Relaxed point defects in Cs4ZnSe3 (P-1)

Each is one defect in a periodic cell, named by the atoms that it adds and removes. Nearby atoms may have rearranged, and its site needn't be the most stable one. Unless it was free, the lattice is the bulk crystal's, which may come from another functional.

One Zn vacancy (Cs32Se24Zn7), relaxed in r2SCAN+rVV10:
63
Lattice="-9.4809 -4.6897 9.9442 1.2787 -1.4292 19.8235 -21.8629 1.7765 29.8086" pbc="T T T"
Zn -6.457 -2.867 7.663
Se -5.23 -0.881 8.067
Cs -7.245 -1.918 11.23
Se -1.715 -0.498 11.848
Cs -10.655 -3.272 13.796
Cs -5.71 -2.698 15.912
Se -2.443 -2.058 16.729
Se -11.15 -1.613 16.891
Zn -12.454 0.237 17.649
Cs -9.638 -4.339 18.522
Cs -4.767 -2.828 19.71
Cs -9.222 -0.01 19.772
Cs -13.5 -2.856 20.058
Se -7.834 -2.823 21.593
Se -16.526 -3.135 22.025
Zn -10.139 -3.093 22.083
Se -3.117 -1.237 22.739
Se -11.466 -1.291 22.908
Cs -16.85 -0.183 23.935
Cs -8.259 -0.134 23.897
Cs -5.348 -3.748 23.972
Cs -13.741 -3.983 24.159
Cs -10.278 -3.933 25.607
Cs -18.483 -3.7 25.582
Cs -12.284 0.347 25.904
Se -15.375 -4.035 27.5
Se -13.383 -2.684 27.569
Se -7.522 -4.368 27.754
Se -20.837 -2.376 27.903
Cs -7.19 -0.909 28.515
Cs -16.144 -0.812 28.668
Cs -10.603 -4.833 29.562
Cs -19.793 0.484 29.834
Cs -14.483 -3.44 30.986
Cs -22.565 -3.289 31.218
Se -9.285 -1.941 31.509
Se -17.776 -1.987 31.808
Se -14.238 -0.006 31.796
Se -22.638 0.247 31.835
Zn -16.579 0.034 32.131
Cs -11.515 -0.577 33.991
Cs -19.98 -0.4 34.09
Cs -24.816 -0.627 35.556
Cs -16.195 -0.512 35.613
Cs -13.11 -4.243 35.76
Se -27.177 -3.037 36.742
Se -18.522 -3.114 36.84
Zn -19.769 -1.197 37.476
Se -22.116 -1.372 37.73
Se -13.504 -1.439 37.815
Cs -16.506 -1.517 39.732
Cs -25.049 -1.448 39.746
Cs -20.832 -4.199 39.808
Cs -20.247 0.097 40.996
Zn -17.615 -4.622 41.958
Se -27.195 -2.652 42.655
Se -18.833 -2.695 42.687
Cs -23.752 -1.662 43.486
Cs -19.794 -0.924 45.724
Se -28.151 -3.802 47.688
Cs -22.891 -2.656 48.454
Se -24.741 -3.48 51.678
Zn -23.691 -1.373 51.942
